Relaxed surfaces of LaIr2InN (Cmcm)

Miller indices refer to the conventional cell with roughly a = 4.1 Å, b = 11.8 Å, c = 7.5 Å. A slab's termination, or an adsorbate's site, needn't be the most stable one. Unless it was free, the lattice is the bulk crystal's, which may come from another functional.

A (001) slab (8 In, 16 Ir, 8 La and 8 N atoms), relaxed in r2SCAN with the first 14 atoms held:
40
Lattice="6.3406 0 0 -2.6708 7.7849 0 0 0 29.1705" pbc="T T F"
N 0 0 11.953
N -1.335 3.892 11.953
Ir 1.708 0.586 12.326
Ir 0.372 4.478 12.326
La 5.074 1.741 13.832
In 1.91 2.831 13.832
La 3.739 5.633 13.832
In 0.575 6.723 13.832
Ir 1.708 0.586 15.338
Ir 0.372 4.478 15.338
N 0 0 15.712
N -1.335 3.892 15.712
Ir 3.297 3.307 16.085
Ir 1.962 7.199 16.085
N -1.048 4.134 7.881
Ir 0.25 5.399 7.858
Ir -0.898 7.635 8.019
N 6.29 0.025 8.254
Ir 1.938 7.221 8.689
Ir 3.868 3.529 8.848
La -0.187 2.167 9.858
In 2.996 1.148 9.983
In 1.759 4.894 10.035
La -1.479 6.022 10.206
Ir 1.942 7.254 11.538
Ir 3.302 3.3 11.575
In 3.096 1.061 17.571
La -0.083 2.148 17.571
In 1.758 4.957 17.569
La -1.422 6.037 17.572
Ir 3.07 3.233 19.197
Ir 1.72 7.117 19.211
N 4.855 3.835 19.689
N 3.513 7.725 19.685
Ir 1.625 0.551 19.758
Ir 0.291 4.457 19.76
La 4.848 1.66 21.021
La 3.511 5.555 21.025
In 1.597 2.719 21.423
In 0.255 6.616 21.444

A (112) slab (8 In, 16 Ir, 8 La and 8 N atoms), relaxed in r2SCAN with the first 20 atoms held:
40
Lattice="6.3406 0 0 2.6708 10.8226 0 0 0 25.1034" pbc="T T F"
Ir 4.633 10.608 10.524
In 3.095 8.376 10.585
La 3.739 2.477 11.057
Ir 3.297 5.715 11.061
N 5.005 5.034 11.2
N 6.341 10.446 11.2
Ir 6.713 4.354 11.338
La 6.272 7.592 11.342
In 0.575 1.693 11.814
Ir 8.048 10.284 11.875
Ir 3.297 7.808 13.228
In 1.759 5.576 13.289
Ir 1.962 2.915 13.765
La 5.074 10.499 13.761
N 3.67 2.235 13.904
N 5.005 7.646 13.904
Ir 5.378 1.554 14.042
La 4.936 4.792 14.046
In 8.251 9.715 14.518
Ir 6.713 7.484 14.579
In 1.729 0.258 7.714
N 6.43 7.66 8.145
Ir 3.322 2.341 8.258
N 5.138 2.281 8.444
La 5.051 5.343 8.543
Ir 4.927 8.589 8.59
La 7.518 10.325 8.719
Ir 7.975 7.007 8.874
In 1.889 4.424 9.03
Ir 6.823 2.147 9.138
Ir 1.852 5.122 15.966
In 6.786 2.845 16.073
Ir 0.7 0.262 16.229
La 3.828 7.766 16.384
Ir 6.419 9.503 16.514
La 3.624 1.926 16.56
N 3.537 4.988 16.659
Ir 5.353 4.928 16.846
N 4.916 10.432 16.959
In 6.946 7.011 17.389

A (111) slab (12 In, 24 Ir, 12 La and 12 N atoms), relaxed in r2SCAN with the first 22 atoms held:
60
Lattice="8.5709 0 0 -1.9758 12.5264 0 0 0 26.0099" pbc="T T F"
La 1.983 1.734 11.277
La 0.995 7.998 11.277
Ir -0.326 4.381 11.61
Ir -1.314 10.644 11.61
N 7.917 2.601 11.958
N 6.929 8.864 11.958
Ir 7.589 0.82 12.307
Ir 6.601 7.083 12.307
La 5.28 3.467 12.64
La 4.292 9.73 12.64
Ir 2.316 4.798 12.995
Ir 1.328 11.061 12.995
In 5.28 0.251 13.608
In 4.292 6.514 13.608
N 2.643 3.121 13.687
N 1.656 9.384 13.687
In 0.007 5.991 13.765
In -0.981 12.254 13.765
Ir 2.971 1.443 14.379
Ir 1.983 7.707 14.379
La 0.007 2.775 14.733
La -0.981 9.038 14.733
La 2.87 6.845 7.819
N 1.207 1.762 8.464
N 0.122 7.171 8.558
Ir 1.054 8.803 8.56
Ir 1.746 3.476 8.688
N 4.244 8.302 8.817
Ir 0.8 0.128 9.241
Ir 0.257 5.436 9.196
La 6.56 8.694 9.236
La 7.254 2.32 9.35
Ir 4.243 3.389 9.528
Ir 3.196 9.713 9.752
In 6.136 5.368 10.022
In 0.916 11.188 10.03
In 5.153 11.57 10.07
N 4.743 1.793 10.248
In 2.695 5.276 10.536
Ir 4.397 7.373 10.633
Ir 4.887 0.12 10.975
Ir 5.268 11.634 15.013
Ir 6.267 5.495 15.114
N 4.939 9.87 15.414
N 6.015 3.712 15.566
Ir 5.633 1.904 15.813
Ir 4.598 8.112 15.755
La 2.298 10.694 15.953
La 3.091 4.433 16.05
Ir 0.295 6.141 16.505
Ir -0.56 12.196 16.499
N 0.891 4.233 16.987
N -0.203 10.486 17.071
In 7.476 0.547 17.241
In 3.514 1.225 17.2
Ir 1.039 2.213 17.25
In 2.507 7.52 17.211
Ir 0.121 8.69 17.274
In 6.433 7.135 17.388
La 7.317 3.922 17.887

A (131) slab (8 In, 16 Ir, 8 La and 8 N atoms), relaxed in r2SCAN with the first 17 atoms held:
40
Lattice="8.6065 0 0 2.9514 8.0467 0 0 0 26.0946" pbc="T T F"
La 7.572 4.596 11.593
In 0.424 0.549 11.656
N 5.655 2.49 11.839
Ir 4.397 6.115 11.836
Ir 9.865 6.912 11.842
In 2.28 4.432 12.022
La 3.738 0.385 12.085
Ir 6.913 1.68 12.916
N 5.655 6.003 13.179
Ir 1.445 2.279 13.442
La 4.62 3.574 14.273
In 9.03 7.573 14.335
N 2.704 1.468 14.518
Ir 10.052 5.093 14.515
Ir 6.913 5.89 14.522
In 7.935 3.41 14.701
La 3.738 7.41 14.764
N 11.406 7.78 8.597
Ir 7.697 4.549 8.704
In 3.4 1.442 8.76
La 10.433 5.668 8.995
N 8.799 3.162 9.115
In 5.106 4.998 9.091
La 6.897 1.287 9.293
Ir 7.147 6.922 9.338
Ir 4.484 7.542 9.449
Ir 1.511 2.585 10.276
N 8.682 7.29 10.38
Ir 4.273 3.128 10.777
Ir 4.008 0.749 15.668
Ir 6.81 1.427 16.147
N 2.34 4.578 16.249
Ir 6.386 4.304 16.644
La 1.617 2.399 16.812
Ir 4.013 4.984 17.112
La 9.405 6.3 17.199
N 8.101 0.711 17.253
In 6.125 6.895 17.368
In 4.858 2.34 17.735
Ir 3.494 7.338 17.673

A (021) slab (12 In, 24 Ir, 12 La and 12 N atoms), relaxed in r2SCAN with the first 24 atoms held:
60
Lattice="8.2303 0 0 2.0576 9.6174 0 0 0 29.7054" pbc="T T F"
La 2.058 5.616 12.508
La 6.173 5.616 12.508
Ir 4.115 3.124 12.997
Ir 8.23 3.124 12.997
In 2.058 1.372 13.217
In 6.173 1.372 13.217
Ir 4.115 8.314 13.475
Ir 8.23 8.314 13.475
N 4.115 4.541 14.175
N 8.23 4.541 14.175
Ir 4.115 0.769 14.875
Ir 8.23 0.769 14.875
In 2.058 7.71 15.134
In 6.173 7.71 15.134
Ir 4.115 5.959 15.354
Ir 8.23 5.959 15.354
La 2.058 3.467 15.842
La 6.173 3.467 15.842
N 4.115 1.603 16.52
N 8.23 1.603 16.52
La 4.115 9.356 17.197
La 8.23 9.356 17.197
Ir 2.058 6.864 17.685
Ir 6.173 6.864 17.685
In 2.082 7.391 7.977
In 6.178 7.612 7.995
La 8.258 1.76 8.11
Ir 8.333 9.021 8.764
Ir 4.056 9.028 8.886
N 6.299 1.113 9.391
N 1.934 1.134 9.482
Ir 2.118 5.316 9.676
Ir 6.131 5.457 9.65
Ir 4.111 6.865 10.027
Ir 8.226 6.926 10.049
In 4.171 3.748 10.143
In 8.198 4.029 10.352
Ir 6.264 2.341 10.792
Ir 2.002 2.444 10.806
La 6.182 9.526 11.111
La 2.056 9.29 11.321
N 4.108 7.227 11.9
N 8.232 7.225 11.916
In 4.085 5.075 17.846
In 8.298 5.035 17.932
Ir 7.989 2.311 18.216
Ir 4.258 2.402 18.201
N 2.278 8.141 19.033
N 5.901 8.067 19.078
Ir 6.16 4.271 19.36
Ir 3.928 0.199 19.593
Ir 0.088 0.217 19.688
Ir 2.154 4.818 19.753
In 2.054 2.169 19.916
In 6.073 1.654 20.219
La 8.169 7.319 20.358
La 4.223 6.713 20.558
N 6.353 5.581 20.919
N 1.303 5.639 21.287
La 7.937 4.058 21.697

A (010) slab (6 In, 12 Ir, 6 La and 6 N atoms), relaxed in r2SCAN:
30
Lattice="4.1151 0 0 0 7.5183 0 0 0 33.0862" pbc="T T F"
In 0 1.88 7.636
Ir 2.058 0.642 8.963
Ir 2.058 3.117 8.963
La 0 5.639 9.807
N 2.058 4.119 10.497
N 2.058 7.158 10.497
La 0 1.88 11.269
Ir 2.058 4.096 12.368
Ir 2.058 7.182 12.368
In 0 5.639 13.23
In 2.058 1.88 13.854
Ir 0 0.347 14.723
Ir 0 3.412 14.723
La 2.058 5.639 15.914
N 0 0 16.543
N 0 3.759 16.543
La 2.058 1.88 17.172
Ir 0 4.106 18.364
Ir 0 7.172 18.364
In 2.058 5.639 19.232
In 0 1.88 19.856
Ir 2.058 0.337 20.718
Ir 2.058 3.423 20.718
La 0 5.639 21.817
N 2.058 0.36 22.589
N 2.058 3.399 22.589
La 0 1.88 23.279
Ir 2.058 4.401 24.123
Ir 2.058 6.876 24.123
In 0 5.639 25.45

A (041) slab (16 In, 32 Ir, 16 La and 16 N atoms), relaxed in r2SCAN with the first 34 atoms held:
80
Lattice="8.2303 0 0 2.0576 16.1886 0 0 0 26.7814" pbc="T T F"
In 2.058 12.163 11.555
In 6.173 12.163 11.555
La 4.115 4.202 11.89
La 8.23 4.202 11.89
Ir 4.115 13.903 11.852
Ir 8.23 13.903 11.852
N 2.058 2.222 11.998
N 6.173 2.222 11.998
La 4.115 0.242 12.106
La 8.23 0.242 12.106
Ir 2.058 6.729 12.144
Ir 6.173 6.729 12.144
In 4.115 8.469 12.441
In 8.23 8.469 12.441
Ir 4.115 11.105 12.968
Ir 8.23 11.105 12.968
N 4.115 14.919 13.391
N 8.23 14.919 13.391
Ir 2.058 2.544 13.813
Ir 6.173 2.544 13.813
In 2.058 5.18 14.341
In 6.173 5.18 14.341
Ir 4.115 6.92 14.637
Ir 8.23 6.92 14.637
La 2.058 13.408 14.675
La 6.173 13.408 14.675
N 4.115 11.427 14.783
N 8.23 11.427 14.783
La 2.058 9.447 14.892
La 6.173 9.447 14.892
Ir 4.115 15.935 14.929
Ir 8.23 15.935 14.929
In 4.115 1.486 15.226
In 8.23 1.486 15.226
In 7.989 15.701 7.475
In 4.116 3.18 8.357
In 8.242 2.851 8.5
N 2.146 9.127 9.024
N 1.798 12.539 9.013
La 3.717 11.011 9.138
N 6.275 8.801 9.151
La 8.287 10.783 9.245
Ir 7.946 0.22 9.335
Ir 4.182 0.582 9.333
La 8.278 7.344 9.384
La 4.185 7.443 9.369
In 4.017 15.062 9.393
Ir 2.017 4.404 9.469
Ir 6.23 4.433 9.483
Ir 9.111 14.086 9.461
Ir 6.59 14.285 9.834
Ir 2.112 1.884 10.152
Ir 6.092 1.992 10.155
N 6.23 5.981 10.436
N 2.081 5.915 10.479
Ir 6.145 9.557 10.973
Ir 2.058 9.547 11.07
Ir 8.23 4.103 15.711
Ir 4.143 4.092 15.808
N 4.058 7.668 16.346
N 8.207 7.734 16.302
Ir 4.196 11.657 16.627
Ir 8.176 11.765 16.63
Ir 5.755 15.553 16.948
Ir 4.057 9.216 17.298
Ir 8.271 9.245 17.312
Ir 3.235 15.752 17.321
La 6.103 6.206 17.412
La 2.009 6.305 17.398
Ir 6.106 13.067 17.448
Ir 2.342 13.429 17.446
In 8.328 14.775 17.388
La 2.001 2.866 17.536
La 6.571 2.638 17.643
N 4.013 4.848 17.63
N 0.259 1.11 17.768
N 8.142 4.522 17.757
In 2.046 10.798 18.281
In 6.172 10.469 18.424
In 4.357 14.137 19.307

A (132) slab (10 In, 20 Ir, 10 La and 10 N atoms), relaxed in r2SCAN with the first 18 atoms held:
50
Lattice="8.6065 0 0 -2.7037 9.4562 0 0 0 26.679" pbc="T T F"
Ir 4.21 7.228 11.356
Ir 4.397 2.332 11.577
In -2.28 8.895 11.654
La 1.035 8.617 12.019
N 5.655 1.25 12.38
N 0 5.978 12.38
La 7.572 3.338 12.741
In 2.28 3.06 13.106
Ir 6.913 0.167 13.183
Ir 4.397 4.727 13.404
Ir 1.258 5.489 13.636
Ir 1.445 0.593 13.857
In 3.375 7.156 13.934
La -1.917 6.878 14.299
N 5.655 4.238 14.66
N 0 8.966 14.66
La 4.62 1.599 15.021
In 7.935 1.321 15.386
In -0.428 6.128 8.223
La 4.831 6.689 8.166
N 3.602 4.595 8.356
N 5.706 8.898 8.35
Ir 4.725 3.387 9.072
Ir 1.396 7.986 9.162
Ir -1.246 8.536 9.155
In 3.314 1.121 9.257
La 6.89 0.715 9.535
Ir 7.239 3.87 9.484
N 3.075 7.597 9.895
N 0.055 2.886 10.061
La 2.029 4.931 10.246
Ir 1.303 1.875 10.946
In 5.39 4.976 11.038
Ir -1.063 6.548 10.98
Ir 1.081 7.684 15.435
In 0.373 4.65 15.92
Ir 1.809 2.376 15.963
Ir 6.501 3.684 16.206
Ir 4.499 8.332 16.259
La 3.592 5.228 16.649
N 5.646 7.087 17.017
La -1.078 9.105 17.252
Ir 6.903 5.878 17.534
Ir 6.382 1.393 17.591
Ir 3.933 2.482 17.656
Ir 0.69 6.678 17.672
N 2.109 1.929 17.962
In 2.504 8.552 18.143
La 0.164 2.931 18.606
In 5.74 3.848 19.039

A (170) slab (14 In, 28 Ir, 14 La and 14 N atoms), relaxed in r2SCAN with the first 30 atoms held:
70
Lattice="7.5183 0 0 0 15.6018 0 0 0 25.5447" pbc="T T F"
La 5.639 5.049 10.984
In 5.639 13.938 11.047
Ir 4.133 11.685 11.106
Ir 7.145 11.685 11.106
N 0 7.192 11.19
N 3.759 7.192 11.19
In 1.88 0.446 11.334
Ir 0.373 2.699 11.275
Ir 3.386 2.699 11.275
La 1.88 9.335 11.397
In 5.639 2.135 12.629
La 5.639 8.848 12.566
Ir 4.133 15.484 12.687
Ir 7.145 15.484 12.687
N 0 10.991 12.772
N 3.759 10.991 12.772
In 1.88 4.245 12.916
Ir 0.373 6.498 12.857
Ir 3.386 6.498 12.857
La 1.88 13.134 12.979
La 5.639 12.647 14.148
In 5.639 5.934 14.211
Ir 4.133 3.681 14.269
Ir 7.145 3.681 14.269
Ir 0.373 10.297 14.439
Ir 3.386 10.297 14.439
N 0 14.79 14.354
N 3.759 14.79 14.354
In 1.88 8.044 14.498
La 1.88 1.331 14.561
La 5.639 14.016 7.711
In 5.639 6.59 7.756
In 1.88 8.035 7.802
N 4.018 0.049 8.127
N 7.259 0.049 8.127
La 1.88 1.373 8.23
Ir 4.411 4.174 8.294
Ir 6.866 4.174 8.294
Ir 0.658 10.225 8.984
Ir 3.101 10.225 8.984
In 5.639 10.545 8.969
La 5.639 1.525 9.299
N 0.429 3.323 9.503
N 3.33 3.323 9.503
In 1.88 12.58 9.515
Ir 4.31 8.073 9.641
Ir 6.967 8.073 9.641
Ir 0.295 14.677 9.746
Ir 3.464 14.677 9.746
La 1.88 5.465 9.842
La 5.639 0.915 15.703
Ir 4.054 7.304 15.799
Ir 7.223 7.304 15.799
Ir 0.551 13.909 15.904
Ir 3.208 13.909 15.904
N 4.188 3.057 16.041
N 7.089 3.057 16.041
In 5.639 9.402 16.03
La 1.88 4.854 16.245
In 1.88 11.437 16.575
Ir 4.417 11.757 16.561
Ir 6.86 11.757 16.561
Ir 0.652 2.206 17.251
Ir 3.107 2.206 17.251
La 5.639 5.007 17.315
N 0.259 6.331 17.417
N 3.5 6.331 17.417
In 5.639 13.947 17.743
La 1.88 7.966 17.833
In 1.88 15.391 17.789

A (031) slab (12 In, 24 Ir, 12 La and 12 N atoms), relaxed in r2SCAN with the first 24 atoms held:
60
Lattice="4.1151 0 0 0 25.5462 0 0 0 26.2305" pbc="T T F"
Ir 0 11.752 11.346
N 2.058 2.816 11.35
N 0 15.589 11.35
Ir 0 19.426 11.355
In 0 22.104 11.591
La 0 0.859 11.674
Ir 2.058 23.866 11.696
La 2.058 14.227 12.792
Ir 0 16.767 12.769
In 2.058 18.528 12.874
Ir 2.058 3.334 13.12
N 0 12.27 13.115
Ir 2.058 21.206 13.111
N 2.058 25.043 13.115
In 2.058 6.012 13.356
La 2.058 10.313 13.439
Ir 0 7.774 13.462
Ir 2.058 0.675 14.534
In 0 2.436 14.639
La 0 23.681 14.557
Ir 0 5.114 14.876
N 0 8.951 14.88
Ir 0 12.788 14.885
N 2.058 21.724 14.88
In 0 3.678 7.798
La 0 7.218 7.888
N 0 21.839 8.504
N 2.058 7.152 8.77
Ir 0 1.168 8.903
Ir 2.058 5.118 8.868
In 2.058 25.027 8.958
In 2.058 12.816 9.268
La 2.058 20.67 9.278
Ir 0 23.435 9.328
Ir 2.058 2.539 9.532
N 0 18.474 9.644
La 2.058 17.046 9.979
Ir 0 14.112 10.331
Ir 2.058 7.158 10.731
Ir 2.058 10.461 10.661
In 0 8.794 10.97
La 0 4.747 11.141
In 0 15.427 15.084
Ir 2.058 17.172 15.141
La 0 19.737 15.206
Ir 0 10.393 15.963
La 2.058 7.549 16.222
N 0 6.203 16.378
Ir 2.058 14.593 16.592
Ir 0 0.76 16.668
In 2.058 11.944 16.726
N 2.058 18.19 16.703
Ir 2.058 22.158 16.703
La 2.058 2.787 17.019
Ir 0 23.493 17.34
Ir 2.058 19.749 17.622
In 2.058 25.082 17.81
La 0 16.893 18.012
N 2.058 15.608 18.1
In 0 21.097 18.655

A (110) slab (24 In, 48 Ir, 24 La and 24 N atoms), relaxed in r2SCAN with the first 48 atoms held:
120
Lattice="9.8351 0 0 3.3191 19.3881 0 0 0 27.7281" pbc="T T F"
La 9.595 3.201 11.712
La 5.507 8.048 11.712
La 11.254 12.895 11.712
La 7.166 17.742 11.712
La 3.405 4.709 12.123
La 9.152 9.556 12.123
La 5.065 14.403 12.123
La 10.812 19.25 12.123
In 1.808 0.772 12.802
In 7.555 5.619 12.802
In 3.467 10.466 12.802
In 9.214 15.313 12.802
Ir 4.424 1.164 13.278
Ir 6.727 3.106 13.278
Ir 10.171 6.011 13.278
Ir 2.639 7.953 13.278
Ir 6.084 10.858 13.278
Ir 8.386 12.8 13.278
Ir 11.831 15.705 13.278
Ir 4.299 17.647 13.278
N 8.113 2.042 13.864
N 1.152 4.465 13.864
N 4.025 6.889 13.864
N 6.899 9.312 13.864
N 9.773 11.736 13.864
N 2.811 14.159 13.864
N 5.685 16.583 13.864
N 8.559 19.006 13.864
Ir 9.5 0.977 14.45
Ir 1.967 2.919 14.45
Ir 5.412 5.824 14.45
Ir 7.715 7.766 14.45
Ir 11.159 10.671 14.45
Ir 3.627 12.613 14.45
Ir 7.072 15.518 14.45
Ir 9.374 17.46 14.45
In 4.584 3.311 14.926
In 10.331 8.158 14.926
In 6.243 13.005 14.926
In 11.991 17.852 14.926
La 8.734 4.221 15.605
La 4.646 9.068 15.605
La 10.393 13.916 15.605
La 6.305 18.763 15.605
La 6.632 0.883 16.016
La 2.544 5.73 16.016
La 8.291 10.577 16.016
La 4.204 15.424 16.016
La 8.404 16.862 8.076
La 0.764 2.15 8.19
La 5.777 13.169 8.315
La 9.907 9.104 8.505
N 6.974 15.12 8.554
In 4.088 9.304 8.721
In 8.977 5.176 8.761
In 10.657 14.435 8.75
In 5.627 18.691 8.827
Ir 1.774 4.849 9.414
Ir 3.442 14.58 9.536
Ir 5.577 16.066 9.545
Ir 7.862 2.824 9.57
N 7.728 8.671 9.582
Ir 6.544 10.075 9.578
Ir 3.443 6.794 9.728
Ir 9.657 12.086 9.675
Ir 4.948 0.058 9.843
N 8.886 1.259 9.784
N 2.129 3.09 9.907
N 9.532 18.05 9.924
N 5.054 5.999 10.02
Ir 8.215 14.632 10.051
N 10.57 10.403 10.191
N 3.635 12.885 10.202
Ir 6.541 4.952 10.349
Ir 3.049 1.565 10.537
Ir 8.183 7.108 10.476
Ir 0.375 0.243 10.604
Ir 4.745 11.455 10.631
Ir 2.294 9.244 10.7
Ir 10.275 16.54 10.7
In 3.139 16.975 10.847
In 5.536 2.479 10.898
In 10.835 6.923 10.929
In 7.339 12.236 10.976
In 0.855 1.604 16.83
In 2.372 11.235 16.752
In 8.711 16.548 16.799
In 6.572 6.497 16.881
Ir 9.27 6.932 17.028
Ir 7.417 14.228 17.028
Ir 6.016 3.84 17.124
Ir 4.966 12.016 17.097
Ir 3.342 2.518 17.191
Ir 11.363 16.364 17.252
Ir 13.004 18.519 17.379
N 6.076 10.587 17.526
N 8.976 13.069 17.537
Ir 11.331 8.84 17.678
N 4.657 17.473 17.708
N 4.262 0.993 17.821
N 10.013 5.421 17.804
N 7.341 2.825 17.944
Ir 1.444 4.025 17.885
Ir 6.268 16.678 18
Ir 9.889 11.385 18.053
N 11.817 14.801 18.146
Ir 8.365 1.259 18.158
Ir 4.134 7.405 18.184
Ir 6.268 8.891 18.192
Ir 3.167 13.396 18.15
Ir 7.937 18.622 18.314
In 4.084 4.781 18.902
In 8.889 9.037 18.978
In 5.622 14.167 19.007
In 10.568 18.295 18.967
N 2.737 8.351 19.174
La 9.638 14.367 19.223
La 3.934 10.302 19.413
La 5.628 1.933 19.538
La 1.307 6.609 19.652
